Relaxed structures from a DFT study of these cases:
- trichloro(cyclopentadienyl)hafnium adsorbed on β-Si3N4(0001) with 6.0 OH and 6.0 NH per nm²
- the reaction O-H* + HfCpCl3 → O-Hf(C5H5)Cl2* + HCl (HfCpCl3 = trichloro(cyclopentadienyl)hafnium) on β-Si3N4(0001) with 6.0 OH and 6.0 NH per nm²
- the reaction O-H* + HfCpCl3 → O-HfCl3* + CpH (HfCpCl3 = trichloro(cyclopentadienyl)hafnium) on β-Si3N4(0001) with 6.0 OH and 6.0 NH per nm²

They can include metastable forms and reference structures, such as a clean host or a free molecule. Learned potentials proposed many of the starting structures, and made any amorphous part.

A slab (C5Cl3H41HfN60O9Si45), relaxed in r2SCAN+rVV10 with the first 60 atoms held:
164
Lattice="13.1581 0 0 -6.5791 11.3953 0 0 0 27.5" pbc="T T F"
H 10.907 0.976 6
H 6.859 1.361 6
H 1.971 1.461 6
H 4.328 4.775 6
H 0.28 5.159 6
H 8.55 5.26 6
H -2.251 8.573 6
H 6.859 8.958 6
H 1.971 9.058 6
H 4.546 1.866 6.36
H -0.657 2.727 6.36
H 9.268 3.005 6.359
H -2.033 5.664 6.36
H 5.922 6.525 6.36
H 2.69 6.803 6.359
H 4.546 9.463 6.36
H -0.657 10.323 6.36
H -3.89 10.602 6.359
N 8.772 0 7.197
Si 10.487 0.212 7.197
Si 7.731 1.378 7.197
Si 1.52 2.207 7.197
N -0.203 2.392 7.197
N 4.609 2.426 7.197
N 8.752 2.779 7.197
N 2.193 3.798 7.197
Si 3.908 4.011 7.197
Si 1.152 5.177 7.197
Si 8.099 6.006 7.197
N -1.97 6.225 7.197
N 6.376 6.19 7.197
N 2.173 6.577 7.197
N -4.386 7.597 7.197
Si -2.672 7.809 7.197
Si 7.731 8.975 7.197
Si 1.52 9.804 7.197
N -0.203 9.989 7.197
N 4.609 10.023 7.197
N -4.406 10.375 7.197
N 4.386 0 8.649
N 10.985 1.02 8.649
N 1.97 1.372 8.649
N 6.782 1.406 8.649
Si 5.059 1.591 8.649
Si -1.152 2.42 8.649
Si 9.251 3.586 8.649
N -2.193 3.798 8.649
N 4.406 4.818 8.649
N 0.203 5.205 8.649
N 8.549 5.171 8.649
Si -1.52 5.39 8.649
Si 5.427 6.218 8.649
Si 2.672 7.384 8.649
N 4.386 7.597 8.649
N -2.173 8.617 8.649
N 1.97 8.969 8.649
N 6.782 9.003 8.649
Si 5.059 9.188 8.649
Si -1.152 10.017 8.649
Si -3.908 11.183 8.649
Si 10.484 0.205 10.096
Si 7.739 1.386 10.098
Si 1.502 2.208 10.107
N -0.219 2.39 10.102
N 4.608 2.41 10.099
N 8.759 2.79 10.098
N 2.19 3.794 10.122
Si 3.91 4.004 10.102
Si 1.161 5.19 10.098
Si 8.089 6.006 10.092
N -1.961 6.211 10.103
N 6.365 6.2 10.096
N 2.188 6.587 10.096
N -4.384 7.597 10.106
Si -2.666 7.794 10.092
Si 7.735 8.974 10.096
Si 1.507 9.806 10.097
N -0.222 9.995 10.098
N 4.62 10.016 10.1
N -4.392 10.382 10.115
N 2.188 11.393 10.1
N 10.952 1.024 11.536
N 6.792 1.415 11.544
N 4.395 4.825 11.545
N 0.219 5.231 11.545
N 8.563 5.182 11.528
N -2.18 8.612 11.541
N 1.943 8.97 11.541
N 6.795 9.005 11.546
Si -3.895 11.226 11.537
N 1.949 1.371 11.575
Si 5.08 1.601 11.567
Si -1.166 2.398 11.567
Si 9.246 3.597 11.562
Si -1.498 5.378 11.565
Si 5.42 6.219 11.56
Si 2.67 7.407 11.56
Si 5.066 9.202 11.575
Si -1.149 10.003 11.566
N 10.964 3.796 11.667
N 4.387 7.609 11.654
N -2.194 11.391 11.684
N -0.147 2.395 12.931
N 4.569 2.477 12.934
N 6.455 6.227 12.914
N 4.603 10.103 12.948
Si 10.458 0.244 13.009
Si 7.717 1.356 13.016
Si 1.539 2.237 13.047
N 8.725 2.747 12.974
Si 3.897 4.041 13.004
Si 1.147 5.163 13.01
Si 8.132 6.003 12.991
N -1.978 6.25 12.98
N 2.173 6.54 12.961
Si -2.664 7.814 12.999
Si 7.647 8.828 13.026
Si 1.553 9.813 13.011
N -0.162 9.998 12.97
N 8.761 0.003 13.082
N 2.196 3.817 13.125
N -4.354 7.589 13.08
N -4.463 10.348 13.064
H -2.446 5.635 13.646
H 2.929 6.479 13.641
H -3.632 10.128 13.639
H -0.456 10.714 13.636
H -4.931 11.078 13.633
H 4.313 1.894 13.727
H 9.482 2.671 13.653
H -0.616 2.748 13.757
H 5.968 6.333 13.796
H 4.482 9.521 13.771
O 6.794 1.206 14.345
O 10.841 1.16 14.304
H 8.425 4.271 14.285
O 4.384 4.946 14.285
O 0.2 5.156 14.34
O 8.652 5.213 14.318
H -0.523 5.798 14.269
H 1.849 8.06 14.281
O -2.292 8.742 14.291
O 6.723 8.793 14.337
O 2.055 9.005 14.332
H -1.374 9.059 14.277
O 1.989 1.411 14.365
H 6.155 1.867 14.635
H 11.607 0.869 14.834
H 6.655 9.58 14.916
H 4.378 4.437 15.112
Cl 6.546 11.302 15.964
Cl 4.354 2.308 16.113
H -0.53 3.279 16.122
H 1.816 4.547 16.22
Hf 2.003 1.429 16.384
C 0.242 3.119 16.859
C 1.48 3.797 16.919
Cl -3.623 10.927 17.412
C 0.192 2.207 17.944
C 2.192 3.301 18.039
H -0.614 1.526 18.16
H 3.183 3.598 18.339
C 1.394 2.324 18.673
H 1.671 1.741 19.537

A slab (C5Cl3H41HfN60O9Si45), relaxed in r2SCAN+rVV10 with the first 60 atoms held:
164
Lattice="13.1581 0 0 -6.5791 11.3953 0 0 0 27.5" pbc="T T F"
H 10.907 0.976 6
H 6.859 1.361 6
H 1.971 1.461 6
H 4.328 4.775 6
H 0.28 5.159 6
H 8.55 5.26 6
H -2.251 8.573 6
H 6.859 8.958 6
H 1.971 9.058 6
H 4.546 1.866 6.36
H -0.657 2.727 6.36
H 9.268 3.005 6.359
H -2.033 5.664 6.36
H 5.922 6.525 6.36
H 2.69 6.803 6.359
H 4.546 9.463 6.36
H -0.657 10.323 6.36
H -3.89 10.602 6.359
N 8.772 0 7.197
Si 10.487 0.212 7.197
Si 7.731 1.378 7.197
Si 1.52 2.207 7.197
N -0.203 2.392 7.197
N 4.609 2.426 7.197
N 8.752 2.779 7.197
N 2.193 3.798 7.197
Si 3.908 4.011 7.197
Si 1.152 5.177 7.197
Si 8.099 6.006 7.197
N -1.97 6.225 7.197
N 6.376 6.19 7.197
N 2.173 6.577 7.197
N -4.386 7.597 7.197
Si -2.672 7.809 7.197
Si 7.731 8.975 7.197
Si 1.52 9.804 7.197
N -0.203 9.989 7.197
N 4.609 10.023 7.197
N -4.406 10.375 7.197
N 4.386 0 8.649
N 10.985 1.02 8.649
N 1.97 1.372 8.649
N 6.782 1.406 8.649
Si 5.059 1.591 8.649
Si -1.152 2.42 8.649
Si 9.251 3.586 8.649
N -2.193 3.798 8.649
N 4.406 4.818 8.649
N 0.203 5.205 8.649
N 8.549 5.171 8.649
Si -1.52 5.39 8.649
Si 5.427 6.218 8.649
Si 2.672 7.384 8.649
N 4.386 7.597 8.649
N -2.173 8.617 8.649
N 1.97 8.969 8.649
N 6.782 9.003 8.649
Si 5.059 9.188 8.649
Si -1.152 10.017 8.649
Si -3.908 11.183 8.649
N 8.771 0.001 10.108
Si 10.492 0.196 10.094
Si 7.74 1.392 10.096
Si 1.508 2.211 10.096
N -0.218 2.391 10.095
N 4.616 2.409 10.1
N 8.759 2.795 10.101
N 2.199 3.796 10.103
Si 3.916 3.997 10.098
Si 1.164 5.182 10.094
Si 8.08 6.008 10.101
N -1.965 6.211 10.097
N 6.356 6.202 10.101
N 2.178 6.593 10.103
N -4.385 7.598 10.132
Si -2.665 7.796 10.1
Si 7.738 8.988 10.1
Si 1.509 9.807 10.1
N -0.22 9.993 10.106
N 4.613 10.002 10.102
N -4.391 10.386 10.101
N 10.995 0.99 11.542
N 1.944 1.375 11.546
N 6.798 1.424 11.548
N 4.421 4.793 11.547
N 0.217 5.184 11.53
Si 5.077 1.597 11.568
Si -1.166 2.4 11.554
Si 9.246 3.611 11.562
N 10.963 3.79 11.645
N 8.519 5.18 11.554
Si -1.494 5.372 11.55
Si 5.407 6.207 11.567
Si 2.641 7.398 11.581
N -2.168 8.599 11.562
N 1.941 8.983 11.558
N 6.798 9.018 11.554
Si 5.071 9.177 11.567
Si -1.169 10.012 11.56
Si -3.914 11.205 11.563
N 4.389 0.005 11.66
N 4.37 7.595 11.672
N -2.021 6.238 12.92
Si 10.462 0.221 13.005
Si 7.735 1.372 13.009
Si 1.526 2.22 13.007
N -0.178 2.408 12.96
N 4.574 2.45 12.972
N 8.759 2.746 12.972
Si 3.884 4.025 13.014
Si 1.134 5.136 13.004
Si 8.12 6.015 13.026
N 6.421 6.234 12.96
N 2.106 6.533 12.959
Si -2.686 7.784 13.003
Si 7.735 8.968 13.016
Si 1.539 9.814 13.026
N -0.194 9.995 13.017
N 4.566 10.04 12.974
N -4.399 10.331 12.957
N 8.764 0.007 13.096
N 2.194 3.791 13.089
N -4.377 7.606 13.204
H 9.533 2.643 13.629
H -0.488 3.108 13.633
H 6.088 6.909 13.646
H 4.11 9.42 13.644
H -0.456 10.786 13.618
H 4.143 1.829 13.658
H -2.136 5.647 13.734
H -3.707 10.389 13.706
H 2.732 6.643 13.751
H -1.181 9.053 13.909
H 11.826 1.4 14.241
H 8.431 4.217 14.229
H 6.015 9.581 14.222
O 10.908 1.091 14.312
O 6.785 1.291 14.328
H 6.043 1.912 14.333
O 4.328 4.88 14.33
O 0.133 4.98 14.282
H 5.255 5.154 14.304
O 8.596 5.17 14.338
O -2.019 8.605 14.299
O 2.126 9.048 14.333
O 6.754 8.957 14.326
H 1.827 0.529 14.438
O 2.023 1.468 14.357
H -0.043 5.769 14.822
H 1.554 8.452 14.841
Cl -2.477 11.141 15.691
H -3.49 6.343 15.961
H -4.889 8.625 15.982
Cl 0.076 7.433 16.105
Hf -1.815 8.973 16.531
C -3.44 7.105 16.725
C -4.185 8.306 16.736
C -2.64 7.075 17.894
C -3.841 9.023 17.908
Cl -0.368 10.078 18.033
H -1.937 6.302 18.162
H -4.212 9.996 18.188
C -2.89 8.258 18.626
H -2.411 8.546 19.547

A slab (C5Cl3H41HfN60O9Si45), relaxed in r2SCAN+rVV10 with the first 60 atoms held:
164
Lattice="13.1581 0 0 -6.5791 11.3953 0 0 0 27.5" pbc="T T F"
H 10.907 0.976 6
H 6.859 1.361 6
H 1.971 1.461 6
H 4.328 4.775 6
H 0.28 5.159 6
H 8.55 5.26 6
H -2.251 8.573 6
H 6.859 8.958 6
H 1.971 9.058 6
H 4.546 1.866 6.36
H -0.657 2.727 6.36
H 9.268 3.005 6.359
H -2.033 5.664 6.36
H 5.922 6.525 6.36
H 2.69 6.803 6.359
H 4.546 9.463 6.36
H -0.657 10.323 6.36
H -3.89 10.602 6.359
N 8.772 0 7.197
Si 10.487 0.212 7.197
Si 7.731 1.378 7.197
Si 1.52 2.207 7.197
N -0.203 2.392 7.197
N 4.609 2.426 7.197
N 8.752 2.779 7.197
N 2.193 3.798 7.197
Si 3.908 4.011 7.197
Si 1.152 5.177 7.197
Si 8.099 6.006 7.197
N -1.97 6.225 7.197
N 6.376 6.19 7.197
N 2.173 6.577 7.197
N -4.386 7.597 7.197
Si -2.672 7.809 7.197
Si 7.731 8.975 7.197
Si 1.52 9.804 7.197
N -0.203 9.989 7.197
N 4.609 10.023 7.197
N -4.406 10.375 7.197
N 4.386 0 8.649
N 10.985 1.02 8.649
N 1.97 1.372 8.649
N 6.782 1.406 8.649
Si 5.059 1.591 8.649
Si -1.152 2.42 8.649
Si 9.251 3.586 8.649
N -2.193 3.798 8.649
N 4.406 4.818 8.649
N 0.203 5.205 8.649
N 8.549 5.171 8.649
Si -1.52 5.39 8.649
Si 5.427 6.218 8.649
Si 2.672 7.384 8.649
N 4.386 7.597 8.649
N -2.173 8.617 8.649
N 1.97 8.969 8.649
N 6.782 9.003 8.649
Si 5.059 9.188 8.649
Si -1.152 10.017 8.649
Si -3.908 11.183 8.649
Si 10.493 0.196 10.096
Si 7.741 1.387 10.097
Si 1.504 2.208 10.098
N -0.221 2.4 10.098
N 4.618 2.41 10.103
N 8.763 2.791 10.101
N 2.191 3.797 10.12
Si 3.912 3.996 10.097
Si 1.16 5.188 10.097
Si 8.083 6.009 10.098
N -1.967 6.208 10.099
N 6.357 6.194 10.101
N 2.186 6.588 10.098
N -4.386 7.598 10.119
Si -2.666 7.798 10.099
Si 7.741 8.99 10.099
Si 1.504 9.806 10.097
N -0.221 9.994 10.1
N 4.615 10.004 10.101
N -4.39 10.39 10.103
N 2.195 11.394 10.112
N 10.999 0.994 11.544
N 6.806 1.416 11.549
N 4.401 4.801 11.545
N 0.215 5.227 11.547
N 1.943 8.97 11.545
N 1.939 1.374 11.551
Si 5.087 1.594 11.573
Si -1.17 2.409 11.557
Si 9.236 3.606 11.566
N 8.521 5.178 11.55
Si -1.506 5.387 11.562
Si 5.414 6.201 11.566
Si 2.666 7.403 11.56
N -2.163 8.594 11.551
N 6.803 9.027 11.552
Si 5.083 9.182 11.564
Si -1.162 10.005 11.568
Si -3.908 11.203 11.568
N 4.391 0.005 11.667
N 10.958 3.8 11.661
N 4.387 7.596 11.665
Si 10.478 0.219 13.01
Si 7.74 1.349 13.011
Si 1.527 2.218 13.011
N -0.175 2.431 12.961
N 4.585 2.47 12.96
N 8.746 2.738 12.976
Si 3.883 4.022 13.007
Si 1.145 5.162 13.011
Si 8.114 6.019 13.018
N -2.011 6.243 12.97
N 6.412 6.206 12.969
N 2.172 6.535 12.967
Si -2.687 7.821 13.018
Si 7.734 8.96 13.021
Si 1.541 9.813 13.011
N -0.163 10.013 12.972
N 4.579 10.039 12.972
N -4.396 10.336 12.977
N 2.183 3.8 13.147
N -4.385 7.599 13.141
N 2.207 11.387 13.114
H 9.514 2.652 13.642
H -0.48 3.146 13.621
H -2.479 5.624 13.632
H 2.944 6.44 13.626
H 4.104 9.421 13.63
H -3.627 10.247 13.643
H -0.476 10.708 13.65
H 4.296 1.854 13.716
H 6.088 6.889 13.653
H 1.883 0.438 14.241
H 11.846 1.414 14.223
H 1.872 8.038 14.244
H 6.023 9.558 14.239
O 10.934 1.091 14.313
O 6.808 1.226 14.336
O 2.001 1.398 14.337
H 8.434 4.257 14.286
O 4.28 4.907 14.327
O 0.174 5.121 14.325
O 8.648 5.202 14.326
H -0.555 5.759 14.26
O -2.241 8.679 14.33
O 6.754 8.925 14.325
H -1.326 8.995 14.285
O 2.072 8.985 14.315
H 5.222 5.12 14.379
H 6.329 1.999 14.652
H 2.502 3.611 15.787
Cl 4.358 0.234 16.265
Cl 6.175 3.451 16.601
C 2.571 3.401 16.843
H 1.549 1.439 17.018
C 2.064 2.254 17.5
Hf 4.525 2.123 17.646
H 3.715 5.146 17.615
C 3.21 4.213 17.812
C 2.403 2.348 18.87
C 3.11 3.563 19.064
Cl 5.563 1.339 19.579
H 2.19 1.615 19.633
H 3.526 3.908 19.998

A slab (C5Cl3H41HfN60O9Si45), relaxed in r2SCAN+rVV10 with the first 60 atoms held:
164
Lattice="13.1581 0 0 -6.5791 11.3953 0 0 0 27.5" pbc="T T F"
H 10.907 0.976 6
H 6.859 1.361 6
H 1.971 1.461 6
H 4.328 4.775 6
H 0.28 5.159 6
H 8.55 5.26 6
H -2.251 8.573 6
H 6.859 8.958 6
H 1.971 9.058 6
H 4.546 1.866 6.36
H -0.657 2.727 6.36
H 9.268 3.005 6.359
H -2.033 5.664 6.36
H 5.922 6.525 6.36
H 2.69 6.803 6.359
H 4.546 9.463 6.36
H -0.657 10.323 6.36
H -3.89 10.602 6.359
N 8.772 0 7.197
Si 10.487 0.212 7.197
Si 7.731 1.378 7.197
Si 1.52 2.207 7.197
N -0.203 2.392 7.197
N 4.609 2.426 7.197
N 8.752 2.779 7.197
N 2.193 3.798 7.197
Si 3.908 4.011 7.197
Si 1.152 5.177 7.197
Si 8.099 6.006 7.197
N -1.97 6.225 7.197
N 6.376 6.19 7.197
N 2.173 6.577 7.197
N -4.386 7.597 7.197
Si -2.672 7.809 7.197
Si 7.731 8.975 7.197
Si 1.52 9.804 7.197
N -0.203 9.989 7.197
N 4.609 10.023 7.197
N -4.406 10.375 7.197
N 4.386 0 8.649
N 10.985 1.02 8.649
N 1.97 1.372 8.649
N 6.782 1.406 8.649
Si 5.059 1.591 8.649
Si -1.152 2.42 8.649
Si 9.251 3.586 8.649
N -2.193 3.798 8.649
N 4.406 4.818 8.649
N 0.203 5.205 8.649
N 8.549 5.171 8.649
Si -1.52 5.39 8.649
Si 5.427 6.218 8.649
Si 2.672 7.384 8.649
N 4.386 7.597 8.649
N -2.173 8.617 8.649
N 1.97 8.969 8.649
N 6.782 9.003 8.649
Si 5.059 9.188 8.649
Si -1.152 10.017 8.649
Si -3.908 11.183 8.649
Si 10.483 0.204 10.093
Si 7.74 1.387 10.097
Si 1.503 2.208 10.109
N -0.217 2.395 10.096
N 4.611 2.406 10.102
N 8.758 2.792 10.093
N 2.195 3.794 10.128
Si 3.914 3.998 10.102
Si 1.164 5.189 10.101
Si 8.08 6.007 10.092
N -1.958 6.214 10.102
N 6.355 6.201 10.102
N 2.194 6.586 10.099
N 8.771 7.596 10.108
Si -2.667 7.795 10.094
Si 7.735 8.976 10.097
Si 1.507 9.803 10.098
N -0.221 9.988 10.1
N 4.62 10.013 10.102
N -4.39 10.381 10.11
N 2.188 11.391 10.098
N 10.957 1.027 11.524
N 6.801 1.426 11.548
N 8.522 5.176 11.537
N -2.186 8.61 11.548
N 1.942 8.968 11.545
Si -3.881 11.232 11.523
N 1.947 1.37 11.574
Si 5.089 1.596 11.57
Si -1.173 2.41 11.554
Si 9.247 3.606 11.551
N -2.198 3.809 11.64
N 4.412 4.797 11.554
N 0.227 5.226 11.552
Si -1.49 5.381 11.563
Si 5.407 6.211 11.567
Si 2.665 7.403 11.569
N 6.801 9.019 11.555
Si 5.069 9.209 11.58
Si -1.148 9.997 11.57
N 4.389 7.61 11.674
N -2.183 11.391 11.661
N -0.162 2.43 12.915
Si 10.46 0.258 12.999
Si 7.745 1.37 13.009
N 4.577 2.445 12.96
N 8.757 2.754 12.957
Si 3.893 4.006 13.019
Si 1.151 5.141 13.026
Si 8.122 6.009 12.999
N -1.987 6.245 12.974
N 6.421 6.225 12.963
N 2.179 6.517 12.961
Si -2.672 7.806 13.005
Si 7.681 8.883 13.024
Si 1.547 9.819 13.013
N -0.164 10.001 12.973
N 4.607 10.113 12.955
N -4.417 10.358 13.047
N 8.768 0.002 13.072
Si 1.509 2.208 13.062
N -4.372 7.596 13.081
N 2.199 3.785 13.171
H 9.518 2.668 13.63
H -2.437 5.625 13.648
H -3.579 10.142 13.617
H -4.847 11.136 13.605
H 4.292 1.819 13.719
H 2.927 6.469 13.65
H 6.079 6.865 13.677
H -0.49 10.679 13.666
H -0.647 2.709 13.758
H 4.406 9.525 13.758
O 10.818 1.223 14.26
O 1.859 1.287 14.338
H 8.472 4.256 14.253
O 4.36 4.862 14.335
H 5.289 5.131 14.29
O 8.654 5.208 14.313
H -0.515 5.797 14.291
H 1.84 8.075 14.314
O -2.331 8.708 14.315
O 6.757 8.834 14.34
O 2.07 9.014 14.329
O 6.884 1.304 14.375
O 0.201 5.147 14.352
H -1.431 9.049 14.387
H 6.134 1.891 14.506
H 11.531 0.933 14.865
H 6.553 9.621 14.884
Cl 4.382 0.404 15.585
Cl 6.286 11.377 16.041
H 0.754 3.69 16.113
H 3.426 3.649 16.188
Hf 2.079 0.832 16.328
C 1.355 3.157 16.836
C 2.767 3.141 16.878
Cl -4.266 10.143 17.472
C 0.879 2.345 17.896
C 3.163 2.319 17.964
H -0.155 2.133 18.116
H 4.179 2.078 18.238
C 1.996 1.835 18.597
H 1.963 1.156 19.435

A slab (C5Cl3H41HfN60O9Si45), relaxed in r2SCAN+rVV10 with the first 60 atoms held:
164
Lattice="13.1581 0 0 -6.5791 11.3953 0 0 0 27.5" pbc="T T F"
H 10.907 0.976 6
H 6.859 1.361 6
H 1.971 1.461 6
H 4.328 4.775 6
H 0.28 5.159 6
H 8.55 5.26 6
H -2.251 8.573 6
H 6.859 8.958 6
H 1.971 9.058 6
H 4.546 1.866 6.36
H -0.657 2.727 6.36
H 9.268 3.005 6.359
H -2.033 5.664 6.36
H 5.922 6.525 6.36
H 2.69 6.803 6.359
H 4.546 9.463 6.36
H -0.657 10.323 6.36
H -3.89 10.602 6.359
N 8.772 0 7.197
Si 10.487 0.212 7.197
Si 7.731 1.378 7.197
Si 1.52 2.207 7.197
N -0.203 2.392 7.197
N 4.609 2.426 7.197
N 8.752 2.779 7.197
N 2.193 3.798 7.197
Si 3.908 4.011 7.197
Si 1.152 5.177 7.197
Si 8.099 6.006 7.197
N -1.97 6.225 7.197
N 6.376 6.19 7.197
N 2.173 6.577 7.197
N -4.386 7.597 7.197
Si -2.672 7.809 7.197
Si 7.731 8.975 7.197
Si 1.52 9.804 7.197
N -0.203 9.989 7.197
N 4.609 10.023 7.197
N -4.406 10.375 7.197
N 4.386 0 8.649
N 10.985 1.02 8.649
N 1.97 1.372 8.649
N 6.782 1.406 8.649
Si 5.059 1.591 8.649
Si -1.152 2.42 8.649
Si 9.251 3.586 8.649
N -2.193 3.798 8.649
N 4.406 4.818 8.649
N 0.203 5.205 8.649
N 8.549 5.171 8.649
Si -1.52 5.39 8.649
Si 5.427 6.218 8.649
Si 2.672 7.384 8.649
N 4.386 7.597 8.649
N -2.173 8.617 8.649
N 1.97 8.969 8.649
N 6.782 9.003 8.649
Si 5.059 9.188 8.649
Si -1.152 10.017 8.649
Si -3.908 11.183 8.649
N 8.774 0 10.12
Si 10.494 0.198 10.098
Si 7.741 1.39 10.096
Si 1.502 2.21 10.099
N -0.224 2.399 10.103
N 4.615 2.409 10.101
N 8.762 2.794 10.103
N 2.192 3.798 10.119
Si 3.912 3.996 10.098
Si 1.159 5.188 10.099
Si 8.086 6.011 10.097
N -1.966 6.207 10.101
N 6.359 6.193 10.101
N 2.186 6.587 10.099
N -4.386 7.6 10.112
Si -2.666 7.795 10.097
Si 7.741 8.99 10.096
Si 1.506 9.806 10.097
N -0.219 9.995 10.098
N 4.611 10.004 10.098
N -4.393 10.391 10.101
N 6.799 1.411 11.545
N 8.528 5.186 11.549
N -2.16 8.593 11.545
N 1.944 8.968 11.547
N 6.797 9.029 11.544
N 10.998 0.993 11.551
N 1.938 1.378 11.552
Si 5.081 1.588 11.567
Si -1.169 2.41 11.568
Si 9.234 3.609 11.573
N 4.413 4.791 11.551
N 0.217 5.225 11.551
Si -1.505 5.386 11.568
Si 5.417 6.196 11.566
Si 2.668 7.398 11.562
Si 5.077 9.178 11.557
Si -1.165 10.003 11.56
Si -3.914 11.206 11.564
N 4.386 0.001 11.665
N 10.958 3.8 11.667
N 4.388 7.59 11.661
Si 10.473 0.214 13.011
Si 7.734 1.352 13.007
Si 1.532 2.218 13.021
N -0.174 2.42 12.977
N 4.577 2.45 12.969
N 8.726 2.736 12.96
Si 3.889 4.017 13.018
Si 1.15 5.158 13.018
Si 8.119 6.028 13.011
N -2.012 6.247 12.971
N 6.414 6.206 12.976
N 2.179 6.532 12.97
Si -2.689 7.823 13.011
Si 7.729 8.965 13.01
Si 1.536 9.806 13.011
N -0.167 10.011 12.966
N 4.562 10.029 12.961
N -4.405 10.342 12.972
N 2.19 3.798 13.141
N -4.386 7.613 13.113
N 2.196 11.386 13.146
H -0.482 3.129 13.644
H 2.949 6.437 13.633
H 6.104 6.914 13.642
H 4.097 9.408 13.621
H -3.632 10.239 13.629
H -0.47 10.727 13.625
H 4.152 1.828 13.654
H 9.404 2.794 13.716
H -2.455 5.627 13.651
H 1.871 0.436 14.237
H 11.836 1.41 14.245
H -1.318 8.998 14.244
H 6.013 9.553 14.226
O 10.945 1.035 14.337
O 6.77 1.252 14.328
O 2.052 1.387 14.325
O 4.33 4.888 14.327
O 0.185 5.115 14.331
H 5.254 5.175 14.286
O 8.693 5.283 14.336
H -0.544 5.751 14.29
H 1.866 8.038 14.265
O -2.238 8.695 14.316
O 6.747 8.922 14.313
O 2.055 8.988 14.327
H 6.12 1.965 14.39
H 8.261 4.484 14.655
H 8.778 0.358 15.798
Cl 10.786 3.663 16.265
Cl 7.094 3.618 16.599
C 8.936 0.527 16.853
H 11.148 0.625 17.005
C 10.189 0.665 17.496
H 6.861 0.645 17.647
Hf 9.071 2.861 17.648
C 7.923 0.676 17.832
C 9.952 0.915 18.868
C 8.549 0.919 19.077
H 10.702 1.1 19.622
Cl 9.227 4.157 19.578
H 8.051 1.109 20.015

A slab (C5Cl3H41HfN60O9Si45), relaxed in r2SCAN+rVV10 with the first 60 atoms held:
164
Lattice="13.1581 0 0 -6.5791 11.3953 0 0 0 27.5" pbc="T T F"
H 10.907 0.976 6
H 6.859 1.361 6
H 1.971 1.461 6
H 4.328 4.775 6
H 0.28 5.159 6
H 8.55 5.26 6
H -2.251 8.573 6
H 6.859 8.958 6
H 1.971 9.058 6
H 4.546 1.866 6.36
H -0.657 2.727 6.36
H 9.268 3.005 6.359
H -2.033 5.664 6.36
H 5.922 6.525 6.36
H 2.69 6.803 6.359
H 4.546 9.463 6.36
H -0.657 10.323 6.36
H -3.89 10.602 6.359
N 8.772 0 7.197
Si 10.487 0.212 7.197
Si 7.731 1.378 7.197
Si 1.52 2.207 7.197
N -0.203 2.392 7.197
N 4.609 2.426 7.197
N 8.752 2.779 7.197
N 2.193 3.798 7.197
Si 3.908 4.011 7.197
Si 1.152 5.177 7.197
Si 8.099 6.006 7.197
N -1.97 6.225 7.197
N 6.376 6.19 7.197
N 2.173 6.577 7.197
N -4.386 7.597 7.197
Si -2.672 7.809 7.197
Si 7.731 8.975 7.197
Si 1.52 9.804 7.197
N -0.203 9.989 7.197
N 4.609 10.023 7.197
N -4.406 10.375 7.197
N 4.386 0 8.649
N 10.985 1.02 8.649
N 1.97 1.372 8.649
N 6.782 1.406 8.649
Si 5.059 1.591 8.649
Si -1.152 2.42 8.649
Si 9.251 3.586 8.649
N -2.193 3.798 8.649
N 4.406 4.818 8.649
N 0.203 5.205 8.649
N 8.549 5.171 8.649
Si -1.52 5.39 8.649
Si 5.427 6.218 8.649
Si 2.672 7.384 8.649
N 4.386 7.597 8.649
N -2.173 8.617 8.649
N 1.97 8.969 8.649
N 6.782 9.003 8.649
Si 5.059 9.188 8.649
Si -1.152 10.017 8.649
Si -3.908 11.183 8.649
N 8.773 0 10.118
Si 10.493 0.197 10.097
Si 7.739 1.389 10.099
Si 1.505 2.209 10.098
N -0.22 2.4 10.098
N 4.615 2.409 10.102
N 8.764 2.791 10.101
N 2.192 3.798 10.122
Si 3.914 3.997 10.098
Si 1.161 5.189 10.097
Si 8.084 6.009 10.098
N -1.966 6.208 10.099
N 6.358 6.194 10.1
N 2.185 6.59 10.099
N -4.386 7.597 10.118
Si -2.666 7.797 10.099
Si 7.741 8.988 10.098
Si 1.504 9.807 10.097
N -0.222 9.995 10.101
N 4.614 10.005 10.1
N -4.392 10.389 10.102
N 10.999 0.996 11.546
N 4.407 4.799 11.546
N 0.217 5.226 11.548
N 8.522 5.175 11.549
N -2.163 8.593 11.55
N 1.944 8.973 11.547
N 6.8 9.021 11.547
N 1.941 1.376 11.551
N 6.801 1.422 11.553
Si 5.08 1.592 11.571
Si -1.167 2.409 11.557
Si 9.239 3.605 11.565
Si -1.505 5.387 11.563
Si 5.414 6.203 11.564
Si 2.666 7.405 11.561
Si 5.081 9.183 11.563
Si -1.164 10.004 11.567
Si -3.913 11.2 11.569
N 4.386 0.003 11.669
N 10.961 3.799 11.663
N 4.386 7.597 11.663
Si 10.475 0.221 13.012
Si 7.732 1.354 13.019
Si 1.536 2.221 13.01
N -0.171 2.43 12.968
N 4.576 2.464 12.962
N 8.749 2.736 12.974
Si 3.889 4.028 13.017
Si 1.15 5.165 13.011
Si 8.116 6.017 13.016
N -2.011 6.242 12.97
N 6.413 6.214 12.968
N 2.175 6.537 12.968
Si -2.687 7.822 13.018
Si 7.728 8.953 13.018
Si 1.541 9.815 13.014
N -0.162 10.015 12.969
N 4.575 10.042 12.968
N -4.413 10.334 12.972
N -4.385 7.597 13.14
N 2.202 11.394 13.133
N 2.188 3.803 13.153
H 9.519 2.646 13.638
H -0.466 3.166 13.61
H -2.482 5.624 13.631
H 2.949 6.437 13.626
H 6.107 6.925 13.632
H 4.111 9.422 13.631
H -0.473 10.713 13.644
H 4.218 1.856 13.696
H -3.667 10.265 13.665
H 11.852 1.452 14.153
H -0.561 5.757 14.25
H 1.876 8.038 14.248
H 1.849 0.442 14.281
O 10.956 1.097 14.305
O 6.795 1.256 14.348
O 2.026 1.396 14.332
H 8.447 4.242 14.255
O 4.317 4.927 14.311
O 0.172 5.122 14.32
H 5.243 5.21 14.274
O 8.645 5.19 14.32
O -2.23 8.679 14.325
O 6.738 8.89 14.313
H -1.312 8.986 14.271
O 2.07 8.987 14.318
H 6.026 9.546 14.261
H 6.129 1.939 14.486
H 1.357 3.555 16.011
H -0.124 1.319 16.296
Cl 4.486 2.302 16.464
Cl -4.257 10.533 16.55
C 1.162 3.028 16.932
C 0.384 1.857 17.082
Hf 2.719 1.215 17.571
C 1.677 3.373 18.206
C 0.419 1.477 18.446
H 2.334 4.204 18.416
H -0.053 0.604 18.872
C 1.213 2.418 19.141
Cl 3.782 0.537 19.535
H 1.456 2.389 20.191
